Relaxed structures: Pnma MgB4(001) on P63/mmc MoSe2(0001)

3 cells of MgB4(001) on 8 of MoSe2(0001), with [100] along [1-100]; the film is strained by +4.9% and +0.8% in the plane and −2.7% along its normal. The learned potential PET-MAD placed the film on the substrate, for up to three pairs of terminations. DFT then relaxed up to 6 Å on each side of the interface, with the rest of the substrate held and the rest of the film rigid, and the same atoms of each slab alone.

The interface (144 B, 36 Mg, 32 Mo and 64 Se atoms), relaxed in r2SCAN+rVV10:
276
Lattice="0 5.733 0 -13.2399 0 0 0 0 60.48" pbc="T T F"
Se -11.58 0.955 7.529
Se -8.27 0.955 7.529
Se -4.96 0.955 7.529
Se -1.65 0.955 7.529
Se -13.235 3.822 7.529
Se -9.925 3.822 7.529
Se -6.615 3.822 7.529
Se -3.305 3.822 7.529
Mo -13.237 1.91 9.184
Mo -9.927 1.91 9.184
Mo -6.617 1.91 9.184
Mo -3.307 1.91 9.184
Mo -11.582 4.777 9.184
Mo -8.272 4.777 9.184
Mo -4.962 4.777 9.184
Mo -1.652 4.777 9.184
Se -11.582 0.954 10.832
Se -8.272 0.954 10.832
Se -4.962 0.954 10.832
Se -1.653 0.954 10.832
Se -13.237 3.821 10.832
Se -9.928 3.821 10.832
Se -6.617 3.821 10.832
Se -3.307 3.821 10.832
Se -9.93 1.911 14.117
Se -6.62 1.911 14.117
Se -3.31 1.911 14.117
Se 0 1.911 14.117
Se -11.585 4.777 14.117
Se -8.275 4.777 14.117
Se -4.965 4.777 14.117
Se -1.655 4.777 14.117
Mo -11.585 0.956 15.777
Mo -8.275 0.956 15.777
Mo -4.965 0.956 15.777
Mo -1.655 0.956 15.777
Mo -9.93 3.822 15.777
Mo -6.62 3.822 15.777
Mo -3.31 3.822 15.777
Mo 0 3.822 15.777
Se -9.93 1.911 17.436
Se -6.62 1.911 17.436
Se -3.31 1.911 17.436
Se 0 1.911 17.436
Se -11.585 4.777 17.436
Se -8.275 4.777 17.436
Se -4.965 4.777 17.436
Se -1.655 4.777 17.436
Se -11.585 0.956 20.68
Se -8.275 0.956 20.68
Se -4.965 0.956 20.68
Se -1.655 0.956 20.68
Se -9.93 3.822 20.68
Se -6.62 3.822 20.68
Se -3.31 3.822 20.68
Se 0 3.822 20.68
Mo -9.93 1.911 22.34
Mo -6.62 1.911 22.34
Mo -3.31 1.911 22.34
Mo 0 1.911 22.34
Mo -11.585 4.777 22.34
Mo -8.275 4.777 22.34
Mo -4.965 4.777 22.34
Mo -1.655 4.777 22.34
Se -11.585 0.956 23.999
Se -8.275 0.956 23.999
Se -4.965 0.956 23.999
Se -1.655 0.956 23.999
Se -9.93 3.822 23.999
Se -6.62 3.822 23.999
Se -3.31 3.822 23.999
Se 0 3.822 23.999
Se -9.923 1.89 27.216
Se -6.624 1.915 27.243
Se -3.324 1.888 27.216
Se -0.004 1.865 27.203
Se -11.583 4.755 27.184
Se -8.273 4.777 27.242
Se -4.975 4.776 27.241
Se -1.665 4.755 27.183
Mo -0.005 3.788 28.822
Mo -11.579 0.924 28.869
Mo -1.668 0.922 28.869
Mo -8.278 0.971 28.898
Mo -4.97 0.97 28.897
Mo -9.953 3.796 28.864
Mo -6.623 3.813 28.906
Mo -3.294 3.796 28.863
Se -11.609 4.747 30.487
Se -1.641 4.746 30.487
Se -8.308 4.774 30.528
Se -4.938 4.775 30.527
Se -0.004 1.846 30.562
Se -9.966 1.888 30.589
Se -6.623 1.925 30.61
Se -3.282 1.886 30.588
Mg -8.795 0.275 32.975
Mg -4.426 0.276 32.973
Mg -13.223 0.355 32.993
B -2.208 4.656 33.248
B -11.01 2.994 33.33
B -6.609 2.988 33.288
B -2.205 2.993 33.328
B -11.007 4.657 33.252
B -6.608 4.655 33.262
B -12.408 3.814 33.705
B -9.625 3.807 33.734
B -7.987 3.802 33.747
B -5.229 3.801 33.743
B -3.591 3.806 33.728
B -0.807 3.814 33.704
B -11.879 2.268 34.621
B -10.159 2.266 34.63
B -7.467 2.26 34.615
B -5.749 2.26 34.614
B -3.056 2.266 34.628
B -1.336 2.268 34.621
Mg -11.01 0.109 35.171
Mg -6.608 0.104 35.172
Mg -2.205 0.107 35.169
B -13.228 1.408 35.205
B -8.815 1.39 35.2
B -4.401 1.391 35.199
B -13.228 3.244 35.303
B -8.807 3.221 35.325
B -4.408 3.222 35.322
B -13.228 0.401 36.653
B -8.814 0.391 36.653
B -4.402 0.391 36.652
B -13.228 4.287 36.715
B -8.812 4.278 36.727
B -4.403 4.278 36.726
Mg -11.019 2.923 36.768
Mg -6.609 2.92 36.761
Mg -2.199 2.922 36.767
B -11.867 5.149 37.318
B -10.173 5.144 37.323
B -7.455 5.146 37.324
B -5.761 5.145 37.323
B -3.043 5.145 37.322
B -1.348 5.149 37.318
B -12.384 0.905 38.2
B -9.658 0.901 38.202
B -7.971 0.905 38.2
B -5.244 0.901 38.202
B -3.557 0.905 38.2
B -0.831 0.901 38.202
B -11.021 1.747 38.822
B -6.607 1.747 38.822
B -2.194 1.747 38.822
Mg -13.23 3.158 38.771
Mg -8.817 3.158 38.771
Mg -4.404 3.158 38.771
B -11.022 5.637 38.863
B -6.609 5.637 38.863
B -2.196 5.637 38.863
B -11.021 2.771 40.26
B -6.607 2.771 40.26
B -2.194 2.771 40.26
B -11.021 4.614 40.301
B -6.608 4.614 40.301
B -2.195 4.614 40.301
Mg -13.228 0.292 40.353
Mg -8.814 0.292 40.353
Mg -4.401 0.292 40.353
B -12.384 3.771 40.922
B -9.659 3.771 40.924
B -7.97 3.771 40.922
B -5.246 3.771 40.924
B -3.557 3.771 40.922
B -0.832 3.771 40.924
B -11.864 2.268 41.798
B -10.178 2.267 41.799
B -7.451 2.268 41.798
B -5.765 2.267 41.799
B -3.038 2.268 41.798
B -1.352 2.267 41.799
Mg -11.021 0.01 42.369
Mg -6.608 0.01 42.369
Mg -2.195 0.01 42.369
B -13.228 1.423 42.42
B -8.814 1.423 42.42
B -4.401 1.423 42.42
B -13.227 3.267 42.461
B -8.814 3.267 42.461
B -4.401 3.267 42.461
B -13.228 0.4 43.859
B -8.815 0.4 43.859
B -4.401 0.4 43.859
B -13.228 4.29 43.9
B -8.815 4.29 43.9
B -4.402 4.29 43.9
Mg -11.023 2.877 43.953
Mg -6.61 2.877 43.953
Mg -2.196 2.877 43.953
B -11.865 5.133 44.521
B -10.178 5.134 44.522
B -7.452 5.133 44.521
B -5.765 5.134 44.522
B -3.039 5.133 44.521
B -1.352 5.134 44.522
B -12.384 0.905 45.397
B -9.658 0.901 45.399
B -7.971 0.905 45.397
B -5.244 0.901 45.399
B -3.557 0.905 45.397
B -0.831 0.901 45.399
B -11.021 1.747 46.019
B -6.607 1.747 46.019
B -2.194 1.747 46.019
Mg -13.23 3.158 45.968
Mg -8.817 3.158 45.968
Mg -4.404 3.158 45.968
B -11.022 5.637 46.06
B -6.609 5.637 46.06
B -2.196 5.637 46.06
B -11.021 2.771 47.457
B -6.607 2.771 47.457
B -2.194 2.771 47.457
B -11.021 4.614 47.498
B -6.608 4.614 47.498
B -2.195 4.614 47.498
Mg -13.228 0.292 47.55
Mg -8.814 0.292 47.55
Mg -4.401 0.292 47.55
B -12.384 3.771 48.119
B -9.659 3.771 48.12
B -7.97 3.771 48.119
B -5.246 3.771 48.12
B -3.557 3.771 48.119
B -0.832 3.771 48.12
B -11.868 2.278 48.998
B -10.177 2.278 48.998
B -7.455 2.278 48.998
B -5.764 2.278 48.998
B -3.041 2.278 48.998
B -1.35 2.278 48.998
Mg -11.018 0.035 49.553
Mg -6.605 0.035 49.553
Mg -2.192 0.035 49.553
B -13.23 1.431 49.617
B -8.816 1.431 49.617
B -4.403 1.431 49.617
B -13.229 3.284 49.668
B -8.815 3.284 49.668
B -4.402 3.284 49.668
B -13.23 0.399 51.02
B -8.816 0.399 51.02
B -4.403 0.399 51.02
Mg -11.022 2.945 51.142
Mg -6.609 2.945 51.142
Mg -2.195 2.945 51.142
B -13.229 4.287 51.12
B -8.816 4.287 51.12
B -4.402 4.287 51.12
B -11.881 5.151 51.723
B -10.164 5.15 51.724
B -7.468 5.151 51.723
B -5.751 5.15 51.724
B -3.055 5.151 51.723
B -1.337 5.15 51.724
B -12.407 0.952 52.6
B -9.642 0.952 52.598
B -7.993 0.952 52.6
B -5.229 0.952 52.598
B -3.58 0.952 52.6
B -0.816 0.952 52.598
B -11.024 0.136 52.997
B -6.61 0.136 52.997
B -2.197 0.136 52.997
B -11.024 1.839 53.13
B -6.611 1.839 53.13
B -2.197 1.839 53.13
Mg -13.235 3.081 53.281
Mg -8.821 3.081 53.281
Mg -4.408 3.081 53.281

The strained slab of Pnma MgB4(001) alone (144 B and 36 Mg atoms), relaxed in r2SCAN+rVV10:
180
Lattice="0 5.733 0 -13.2399 0 0 0 0 33.6" pbc="T T F"
Mg -13.229 0.288 6.702
Mg -8.817 0.292 6.702
Mg -4.402 0.292 6.701
B -11.024 4.729 6.825
B -6.609 4.728 6.825
B -2.195 4.729 6.825
B -11.023 3.079 6.991
B -6.609 3.079 6.99
B -2.196 3.079 6.991
B -12.414 3.866 7.369
B -9.633 3.867 7.366
B -8.001 3.866 7.365
B -5.218 3.866 7.366
B -3.586 3.867 7.366
B -0.805 3.866 7.369
B -11.88 2.315 8.262
B -10.165 2.315 8.261
B -7.466 2.316 8.262
B -5.753 2.316 8.262
B -3.053 2.315 8.261
B -1.339 2.315 8.262
Mg -11.023 0.135 8.803
Mg -6.609 0.136 8.802
Mg -2.196 0.135 8.803
B -13.229 1.448 8.852
B -8.816 1.448 8.852
B -4.403 1.448 8.852
B -13.229 3.255 8.964
B -8.816 3.256 8.963
B -4.403 3.256 8.963
B -13.229 0.431 10.293
B -8.816 0.431 10.293
B -4.402 0.431 10.293
Mg -11.022 2.953 10.409
Mg -6.61 2.953 10.409
Mg -2.198 2.953 10.409
B -13.229 4.316 10.361
B -8.816 4.316 10.36
B -4.402 4.316 10.36
B -11.869 5.182 10.958
B -10.176 5.182 10.958
B -7.455 5.182 10.958
B -5.763 5.182 10.958
B -3.042 5.182 10.958
B -1.349 5.182 10.958
B -12.385 0.94 11.839
B -9.659 0.936 11.841
B -7.972 0.94 11.839
B -5.245 0.936 11.841
B -3.559 0.94 11.839
B -0.832 0.936 11.841
Mg -13.231 3.193 12.41
Mg -8.818 3.193 12.41
Mg -4.405 3.193 12.41
B -11.022 1.782 12.461
B -6.608 1.782 12.461
B -2.195 1.782 12.461
B -11.023 5.672 12.502
B -6.61 5.672 12.502
B -2.197 5.672 12.502
B -11.022 2.806 13.899
B -6.608 2.806 13.899
B -2.195 2.806 13.899
B -11.022 4.649 13.94
B -6.609 4.649 13.94
B -2.196 4.649 13.94
Mg -13.229 0.327 13.992
Mg -8.815 0.327 13.992
Mg -4.402 0.327 13.992
B -12.385 3.806 14.561
B -9.66 3.806 14.562
B -7.971 3.806 14.561
B -5.247 3.806 14.562
B -3.558 3.806 14.561
B -0.833 3.806 14.562
B -11.866 2.303 15.437
B -10.179 2.302 15.438
B -7.452 2.303 15.437
B -5.766 2.302 15.438
B -3.039 2.303 15.437
B -1.353 2.302 15.438
Mg -11.022 0.045 16.008
Mg -6.609 0.045 16.008
Mg -2.196 0.045 16.008
B -13.229 1.458 16.059
B -8.815 1.458 16.059
B -4.402 1.458 16.059
B -13.228 3.303 16.099
B -8.815 3.303 16.099
B -4.402 3.303 16.099
B -13.229 0.436 17.498
B -8.816 0.436 17.498
B -4.402 0.436 17.498
B -13.229 4.325 17.539
B -8.816 4.325 17.539
B -4.403 4.325 17.539
Mg -11.024 2.912 17.592
Mg -6.611 2.912 17.592
Mg -2.197 2.912 17.592
B -11.866 5.168 18.16
B -10.18 5.169 18.161
B -7.453 5.168 18.16
B -5.766 5.169 18.161
B -3.04 5.168 18.16
B -1.353 5.169 18.161
B -12.385 0.94 19.036
B -9.659 0.936 19.038
B -7.972 0.94 19.036
B -5.245 0.936 19.038
B -3.559 0.94 19.036
B -0.832 0.936 19.038
Mg -13.231 3.193 19.607
Mg -8.818 3.193 19.607
Mg -4.405 3.193 19.607
B -11.022 1.782 19.657
B -6.608 1.782 19.657
B -2.195 1.782 19.657
B -11.023 5.672 19.699
B -6.61 5.672 19.699
B -2.197 5.672 19.699
B -11.022 2.806 21.096
B -6.608 2.806 21.096
B -2.195 2.806 21.096
B -11.022 4.649 21.137
B -6.609 4.649 21.137
B -2.196 4.649 21.137
Mg -13.229 0.327 21.189
Mg -8.815 0.327 21.189
Mg -4.402 0.327 21.189
B -12.385 3.806 21.758
B -9.66 3.806 21.759
B -7.971 3.806 21.758
B -5.247 3.806 21.759
B -3.558 3.806 21.758
B -0.833 3.806 21.759
B -11.869 2.313 22.637
B -10.178 2.313 22.637
B -7.456 2.313 22.637
B -5.765 2.313 22.637
B -3.043 2.313 22.637
B -1.351 2.313 22.637
Mg -11.02 0.07 23.192
Mg -6.606 0.07 23.192
Mg -2.193 0.07 23.192
B -13.231 1.467 23.256
B -8.818 1.467 23.256
B -4.404 1.467 23.256
B -13.23 3.319 23.307
B -8.816 3.319 23.307
B -4.403 3.319 23.307
B -13.231 0.435 24.659
B -8.818 0.435 24.659
B -4.404 0.435 24.659
Mg -11.023 2.98 24.781
Mg -6.61 2.98 24.781
Mg -2.196 2.98 24.781
B -13.23 4.322 24.759
B -8.817 4.322 24.759
B -4.404 4.322 24.759
B -11.882 5.187 25.362
B -10.165 5.185 25.362
B -7.469 5.187 25.362
B -5.752 5.185 25.362
B -3.056 5.187 25.362
B -1.338 5.185 25.362
B -12.408 0.987 26.239
B -9.643 0.987 26.237
B -7.995 0.987 26.239
B -5.23 0.987 26.237
B -3.581 0.987 26.239
B -0.817 0.987 26.237
B -11.025 0.172 26.636
B -6.611 0.172 26.636
B -2.198 0.172 26.636
B -11.025 1.874 26.768
B -6.612 1.874 26.768
B -2.199 1.874 26.768
Mg -13.236 3.116 26.92
Mg -8.822 3.116 26.92
Mg -4.409 3.116 26.92

The interface (144 B, 36 Mg, 32 Mo and 64 Se atoms), relaxed in r2SCAN+rVV10:
276
Lattice="0 5.733 0 -13.2399 0 0 0 0 60.48" pbc="T T F"
Se -11.58 0.955 7.195
Se -8.27 0.955 7.195
Se -4.96 0.955 7.195
Se -1.65 0.955 7.195
Se -13.235 3.822 7.195
Se -9.925 3.822 7.195
Se -6.615 3.822 7.195
Se -3.305 3.822 7.195
Mo -13.237 1.91 8.849
Mo -9.927 1.91 8.849
Mo -6.617 1.91 8.849
Mo -3.307 1.91 8.849
Mo -11.582 4.777 8.849
Mo -8.272 4.777 8.849
Mo -4.962 4.777 8.849
Mo -1.652 4.777 8.849
Se -11.582 0.954 10.498
Se -8.272 0.954 10.498
Se -4.962 0.954 10.498
Se -1.653 0.954 10.498
Se -13.237 3.821 10.498
Se -9.928 3.821 10.498
Se -6.617 3.821 10.498
Se -3.307 3.821 10.498
Se -9.93 1.911 13.783
Se -6.62 1.911 13.783
Se -3.31 1.911 13.783
Se 0 1.911 13.783
Se -11.585 4.777 13.783
Se -8.275 4.777 13.783
Se -4.965 4.777 13.783
Se -1.655 4.777 13.783
Mo -11.585 0.956 15.442
Mo -8.275 0.956 15.442
Mo -4.965 0.956 15.442
Mo -1.655 0.956 15.442
Mo -9.93 3.822 15.442
Mo -6.62 3.822 15.442
Mo -3.31 3.822 15.442
Mo 0 3.822 15.442
Se -9.93 1.911 17.101
Se -6.62 1.911 17.101
Se -3.31 1.911 17.101
Se 0 1.911 17.101
Se -11.585 4.777 17.101
Se -8.275 4.777 17.101
Se -4.965 4.777 17.101
Se -1.655 4.777 17.101
Se -11.585 0.956 20.346
Se -8.275 0.956 20.346
Se -4.965 0.956 20.346
Se -1.655 0.956 20.346
Se -9.93 3.822 20.346
Se -6.62 3.822 20.346
Se -3.31 3.822 20.346
Se 0 3.822 20.346
Mo -9.93 1.911 22.005
Mo -6.62 1.911 22.005
Mo -3.31 1.911 22.005
Mo 0 1.911 22.005
Mo -11.585 4.777 22.005
Mo -8.275 4.777 22.005
Mo -4.965 4.777 22.005
Mo -1.655 4.777 22.005
Se -11.585 0.956 23.664
Se -8.275 0.956 23.664
Se -4.965 0.956 23.664
Se -1.655 0.956 23.664
Se -9.93 3.822 23.664
Se -6.62 3.822 23.664
Se -3.31 3.822 23.664
Se 0 3.822 23.664
Se -9.941 1.829 26.862
Se -6.597 1.833 26.871
Se -0.011 1.849 26.922
Se -3.296 1.852 26.931
Se -11.6 4.702 26.904
Se -8.268 4.691 26.858
Se -4.943 4.705 26.919
Se -1.654 4.707 26.954
Mo -8.271 0.873 28.505
Mo -9.918 3.739 28.52
Mo -6.627 3.74 28.533
Mo -11.577 0.882 28.551
Mo -4.966 0.886 28.564
Mo -1.65 0.894 28.595
Mo -13.225 3.747 28.595
Mo -3.313 3.75 28.606
Se -13.222 1.838 30.232
Se -9.901 1.835 30.164
Se -6.647 1.835 30.178
Se -3.314 1.841 30.24
Se -11.531 4.702 30.231
Se -8.279 4.701 30.187
Se -5.011 4.703 30.243
Se -1.643 4.707 30.268
B -11.181 1.531 33.05
B -9.526 1.494 33.037
B -6.747 1.496 33.021
B -5.094 1.539 33.04
B -0.696 1.549 32.999
B -2.342 1.555 33.006
Mg -10.453 5.04 33.098
Mg -5.808 5.044 33.088
Mg -1.537 5.08 33.096
B -12.563 0.638 33.337
B -8.137 0.612 33.313
B -3.714 0.642 33.338
B -12.54 2.406 33.599
B -8.139 2.36 33.614
B -3.734 2.414 33.593
B -12.556 5.392 34.813
B -8.137 5.388 34.802
B -3.719 5.392 34.814
B -12.554 3.59 34.876
B -8.137 3.582 34.858
B -3.722 3.591 34.877
Mg -10.346 2.303 34.997
Mg -5.927 2.3 34.991
Mg -1.518 2.291 34.986
B -9.506 4.473 35.443
B -6.768 4.473 35.441
B -11.187 4.471 35.459
B -5.088 4.471 35.459
B -2.357 4.469 35.459
B -0.679 4.47 35.457
B -8.987 0.19 36.348
B -7.288 0.191 36.348
B -11.702 0.193 36.357
B -4.573 0.194 36.357
B -2.875 0.196 36.358
B -0.161 0.196 36.356
Mg -12.553 2.414 36.93
Mg -8.135 2.413 36.927
Mg -3.723 2.415 36.929
B -10.344 1.047 36.982
B -5.931 1.048 36.982
B -1.518 1.049 36.985
B -10.343 4.941 37.021
B -5.932 4.941 37.02
B -1.518 4.943 37.024
B -10.344 2.065 38.418
B -5.93 2.065 38.418
B -1.517 2.065 38.418
B -10.344 3.909 38.459
B -5.931 3.909 38.459
B -1.517 3.909 38.459
Mg -12.552 5.322 38.512
Mg -8.139 5.322 38.512
Mg -3.725 5.322 38.512
B -11.707 3.064 39.081
B -8.981 3.065 39.08
B -7.294 3.064 39.081
B -4.567 3.065 39.08
B -2.881 3.064 39.081
B -0.154 3.065 39.08
B -11.186 1.564 39.958
B -9.5 1.56 39.956
B -6.773 1.564 39.958
B -5.086 1.56 39.956
B -2.36 1.564 39.958
B -0.673 1.56 39.956
Mg -10.346 5.04 40.527
Mg -5.932 5.04 40.527
Mg -1.519 5.04 40.527
B -12.549 0.718 40.578
B -8.136 0.718 40.578
B -3.723 0.718 40.578
B -12.551 2.561 40.619
B -8.138 2.561 40.619
B -3.724 2.561 40.619
B -12.55 5.427 42.016
B -8.136 5.427 42.016
B -3.723 5.427 42.016
Mg -10.343 2.173 42.109
Mg -5.93 2.173 42.109
Mg -1.517 2.173 42.109
B -12.55 3.584 42.057
B -8.137 3.584 42.057
B -3.723 3.584 42.057
B -11.188 4.427 42.679
B -9.499 4.428 42.678
B -6.775 4.427 42.679
B -5.086 4.428 42.678
B -2.361 4.427 42.679
B -0.673 4.428 42.678
B -11.707 0.198 43.555
B -8.98 0.198 43.554
B -7.294 0.198 43.555
B -4.567 0.198 43.554
B -2.88 0.198 43.555
B -0.153 0.198 43.554
Mg -12.55 2.455 44.125
Mg -8.137 2.455 44.125
Mg -3.724 2.455 44.125
B -10.343 1.042 44.176
B -5.93 1.042 44.176
B -1.517 1.042 44.176
B -10.343 4.931 44.216
B -5.93 4.931 44.216
B -1.516 4.931 44.216
B -10.344 2.065 45.615
B -5.93 2.065 45.615
B -1.517 2.065 45.615
B -10.344 3.909 45.656
B -5.931 3.909 45.656
B -1.517 3.909 45.656
Mg -12.552 5.322 45.709
Mg -8.139 5.322 45.709
Mg -3.725 5.322 45.709
B -11.707 3.064 46.278
B -8.981 3.065 46.277
B -7.294 3.064 46.278
B -4.567 3.065 46.277
B -2.881 3.064 46.278
B -0.154 3.065 46.277
B -11.186 1.564 47.155
B -9.5 1.56 47.153
B -6.773 1.564 47.155
B -5.086 1.56 47.153
B -2.36 1.564 47.155
B -0.673 1.56 47.153
Mg -10.346 5.04 47.724
Mg -5.932 5.04 47.724
Mg -1.519 5.04 47.724
B -12.549 0.718 47.774
B -8.136 0.718 47.774
B -3.723 0.718 47.774
B -12.551 2.561 47.816
B -8.138 2.561 47.816
B -3.724 2.561 47.816
B -12.551 3.589 49.245
B -8.138 3.589 49.245
B -3.725 3.589 49.245
B -12.551 5.429 49.218
B -8.138 5.429 49.218
B -3.725 5.429 49.218
Mg -10.337 2.15 49.331
Mg -5.923 2.15 49.331
Mg -1.51 2.15 49.331
B -11.187 4.417 49.884
B -9.502 4.418 49.883
B -6.774 4.417 49.884
B -5.088 4.418 49.883
B -2.361 4.417 49.884
B -0.675 4.418 49.883
B -11.708 0.153 50.78
B -8.984 0.154 50.781
B -7.295 0.153 50.78
B -4.571 0.154 50.781
B -2.882 0.153 50.78
B -0.157 0.154 50.781
Mg -12.539 2.362 51.22
Mg -8.126 2.362 51.22
Mg -3.713 2.362 51.22
B -10.347 1.006 51.433
B -5.934 1.006 51.433
B -1.521 1.006 51.433
B -10.346 4.93 51.437
B -5.933 4.93 51.437
B -1.52 4.93 51.437
B -10.348 2.159 52.716
B -5.934 2.159 52.716
B -1.521 2.159 52.716
B -10.346 3.91 52.876
B -5.933 3.91 52.876
B -1.52 3.91 52.876
Mg -12.547 5.218 52.995
Mg -8.134 5.218 52.995
Mg -3.721 5.218 52.995
B -11.75 3.018 53.277
B -8.942 3.018 53.271
B -7.337 3.018 53.277
B -4.529 3.018 53.271
B -2.924 3.018 53.277
B -0.116 3.018 53.271

The strained slab of Pnma MgB4(001) alone (144 B and 36 Mg atoms), relaxed in r2SCAN+rVV10:
180
Lattice="0 5.733 0 -13.2399 0 0 0 0 33.6" pbc="T T F"
B -11.163 1.474 6.688
B -9.52 1.474 6.688
B -6.75 1.474 6.688
B -5.106 1.474 6.688
B -2.337 1.474 6.688
B -0.693 1.474 6.688
Mg -10.341 5.059 6.902
Mg -5.928 5.059 6.902
Mg -1.515 5.059 6.902
B -12.548 0.567 6.97
B -8.135 0.567 6.97
B -3.721 0.567 6.97
B -12.548 2.336 7.251
B -8.135 2.336 7.251
B -3.722 2.336 7.251
B -12.548 3.525 8.545
B -8.135 3.525 8.545
B -3.722 3.525 8.545
B -12.548 5.326 8.483
B -8.135 5.326 8.483
B -3.722 5.326 8.483
Mg -10.342 2.231 8.66
Mg -5.928 2.231 8.66
Mg -1.515 2.231 8.66
B -11.183 4.403 9.145
B -9.5 4.403 9.145
B -6.77 4.403 9.145
B -5.087 4.403 9.145
B -2.356 4.403 9.145
B -0.674 4.403 9.145
B -11.7 0.135 10.031
B -8.984 0.135 10.031
B -7.286 0.135 10.031
B -4.57 0.135 10.031
B -2.873 0.135 10.031
B -0.157 0.135 10.031
Mg -12.548 2.357 10.61
Mg -8.135 2.357 10.61
Mg -3.721 2.357 10.61
B -10.342 0.988 10.661
B -5.928 0.988 10.661
B -1.515 0.988 10.661
B -10.342 4.886 10.705
B -5.928 4.886 10.705
B -1.515 4.886 10.705
B -10.341 2.007 12.099
B -5.928 2.007 12.099
B -1.514 2.007 12.099
B -10.341 3.851 12.14
B -5.928 3.851 12.14
B -1.515 3.851 12.14
Mg -12.549 5.264 12.193
Mg -8.136 5.264 12.193
Mg -3.723 5.264 12.193
B -11.705 3.007 12.762
B -8.978 3.008 12.761
B -7.291 3.007 12.762
B -4.565 3.008 12.761
B -2.878 3.007 12.762
B -0.151 3.008 12.761
B -11.184 1.506 13.639
B -9.497 1.503 13.637
B -6.77 1.506 13.639
B -5.084 1.503 13.637
B -2.357 1.506 13.639
B -0.67 1.503 13.637
Mg -10.343 4.983 14.208
Mg -5.93 4.983 14.208
Mg -1.516 4.983 14.208
B -12.547 0.66 14.259
B -8.133 0.66 14.259
B -3.72 0.66 14.259
B -12.548 2.504 14.3
B -8.135 2.504 14.3
B -3.722 2.504 14.3
B -12.547 3.527 15.738
B -8.134 3.527 15.738
B -3.721 3.527 15.738
B -12.547 5.37 15.697
B -8.134 5.37 15.697
B -3.72 5.37 15.697
Mg -10.34 2.115 15.79
Mg -5.927 2.115 15.79
Mg -1.514 2.115 15.79
B -11.185 4.37 16.36
B -9.496 4.37 16.359
B -6.772 4.37 16.36
B -5.083 4.37 16.359
B -2.359 4.37 16.36
B -0.67 4.37 16.359
B -11.704 0.141 17.236
B -8.977 0.14 17.235
B -7.291 0.141 17.236
B -4.564 0.14 17.235
B -2.878 0.141 17.236
B -0.151 0.14 17.235
Mg -12.547 2.398 17.805
Mg -8.134 2.398 17.805
Mg -3.721 2.398 17.805
B -10.341 0.985 17.857
B -5.927 0.985 17.857
B -1.514 0.985 17.857
B -10.34 4.873 17.897
B -5.927 4.873 17.897
B -1.514 4.873 17.897
B -10.341 2.007 19.296
B -5.928 2.007 19.296
B -1.514 2.007 19.296
B -10.341 3.851 19.337
B -5.928 3.851 19.337
B -1.515 3.851 19.337
Mg -12.549 5.264 19.39
Mg -8.136 5.264 19.39
Mg -3.723 5.264 19.39
B -11.705 3.007 19.959
B -8.978 3.008 19.958
B -7.291 3.007 19.959
B -4.565 3.008 19.958
B -2.878 3.007 19.959
B -0.151 3.008 19.958
B -11.184 1.506 20.836
B -9.497 1.503 20.834
B -6.77 1.506 20.836
B -5.084 1.503 20.834
B -2.357 1.506 20.836
B -0.67 1.503 20.834
Mg -10.343 4.983 21.405
Mg -5.93 4.983 21.405
Mg -1.516 4.983 21.405
B -12.547 0.66 21.455
B -8.133 0.66 21.455
B -3.72 0.66 21.455
B -12.548 2.504 21.497
B -8.135 2.504 21.497
B -3.722 2.504 21.497
B -12.548 3.532 22.926
B -8.135 3.532 22.926
B -3.722 3.532 22.926
B -12.549 5.371 22.899
B -8.135 5.371 22.899
B -3.722 5.371 22.899
Mg -10.334 2.092 23.012
Mg -5.921 2.092 23.012
Mg -1.507 2.092 23.012
B -11.184 4.359 23.565
B -9.499 4.36 23.564
B -6.771 4.359 23.565
B -5.085 4.36 23.564
B -2.358 4.359 23.565
B -0.672 4.36 23.564
B -11.706 0.096 24.461
B -8.981 0.097 24.462
B -7.292 0.096 24.461
B -4.568 0.097 24.462
B -2.879 0.096 24.461
B -0.155 0.097 24.462
Mg -12.537 2.304 24.901
Mg -8.123 2.304 24.901
Mg -3.71 2.304 24.901
B -10.345 0.948 25.114
B -5.931 0.948 25.114
B -1.518 0.948 25.114
B -10.344 4.873 25.117
B -5.93 4.873 25.117
B -1.517 4.873 25.117
B -10.345 2.101 26.397
B -5.931 2.101 26.397
B -1.518 2.101 26.397
B -10.344 3.853 26.557
B -5.93 3.853 26.557
B -1.517 3.853 26.557
Mg -12.545 5.16 26.676
Mg -8.131 5.16 26.676
Mg -3.718 5.16 26.676
B -11.748 2.96 26.958
B -8.939 2.961 26.952
B -7.334 2.96 26.958
B -4.526 2.961 26.952
B -2.921 2.96 26.958
B -0.113 2.961 26.952
